Relaxed structures: GaSb/In0.1875Ga0.8125As0.375Sb0.625 on GaSb(001)

Each layer is strained to the substrate's lattice, and an alloy is one quasirandom cell.

A superlattice of the two layers (As9Ga44In4Sb39), relaxed in r2SCAN:
96
Lattice="8.6394 0 0 0 8.6394 0 0 0 36.1158" pbc="T T T"
Ga 0 4.321 0.717
Ga 4.319 4.321 0.748
Ga 0.029 8.633 0.795
Ga 4.289 8.632 0.787
Sb 2.152 4.322 2.273
Sb 6.487 4.32 2.269
Sb 2.16 8.633 2.34
Sb 6.478 8.636 2.284
Ga 2.157 2.175 3.827
Ga 6.481 2.161 3.808
Ga 2.156 6.461 3.835
Ga 6.481 6.476 3.811
Sb 4.324 2.165 5.344
Sb 4.324 6.473 5.348
Sb 8.635 2.163 5.351
Sb 8.633 6.475 5.354
Ga -0.001 0 6.88
Ga 4.321 0 6.874
Ga 4.323 4.319 6.877
Ga 8.637 4.319 6.883
Sb 2.162 0 8.409
Sb 6.478 0 8.41
Sb 2.164 4.32 8.404
Sb 6.476 4.319 8.406
Ga 2.164 2.164 9.937
Ga 6.476 2.166 9.935
Ga 2.165 6.476 9.937
Ga 6.476 6.474 9.935
Sb 4.323 2.164 11.473
Sb 8.637 2.175 11.457
Sb 4.323 6.477 11.474
Sb 8.637 6.466 11.458
Ga 4.33 0.002 12.999
Ga 8.633 0.001 12.953
Ga 0.001 4.32 13.016
Ga 4.32 4.32 13.013
Sb 2.139 0.003 14.476
Sb 6.505 0.003 14.516
Sb 2.163 4.32 14.55
Sb 6.477 4.32 14.552
Ga 2.143 2.125 16.042
Ga 2.143 6.518 16.035
Ga 6.5 2.147 16.072
Ga 6.5 6.497 16.067
Sb 4.306 6.58 17.542
Sb 4.308 2.065 17.551
Sb 0.018 2.16 17.613
Sb 0.02 6.485 17.604
Ga 0.091 4.327 19.135
Ga 0.007 8.638 19.142
In 4.229 4.327 19.152
Ga 4.307 8.637 19.191
As 2.119 0.002 20.518
As 6.513 8.63 20.502
As 2.053 4.327 20.635
Sb 6.578 4.335 20.662
Ga 2.097 2.128 21.906
Ga 2.099 6.521 21.915
Ga 6.525 2.004 21.962
Ga 6.527 6.643 22.014
Sb 4.303 2.045 23.359
Sb 4.284 6.614 23.403
Sb 0.001 2.118 23.54
Sb 0.027 6.531 23.583
In 4.348 4.311 24.941
Ga 4.225 0.033 25.047
Ga 0.104 0.027 25.145
Ga 8.613 4.305 25.057
As 2.197 0.094 26.48
Sb 6.455 0.004 26.553
Sb 2.119 4.224 26.58
Sb 6.514 4.325 26.681
Ga 2.239 2.013 28.037
In 2.231 6.615 28.038
Ga 6.4 2.114 28.146
Ga 6.404 6.533 28.156
As 4.287 2.026 29.476
Sb 0.035 2.096 29.569
As 4.378 6.601 29.563
Sb 8.588 6.518 29.654
In 4.237 4.293 30.894
Ga 4.327 0.012 30.989
Ga 0.11 4.287 31.053
Ga 8.635 0.011 31.181
As 2.198 -0.001 32.415
As 6.443 0.019 32.438
As 2.115 4.313 32.479
Sb 6.542 4.292 32.483
Ga 2.169 2.134 33.786
Ga 2.169 6.499 33.779
Ga 6.467 6.591 33.843
Ga 6.465 2.039 33.886
Sb 0.013 6.517 35.334
Sb 0.021 2.118 35.35
Sb 4.294 2.139 35.37
Sb 4.303 6.494 35.351
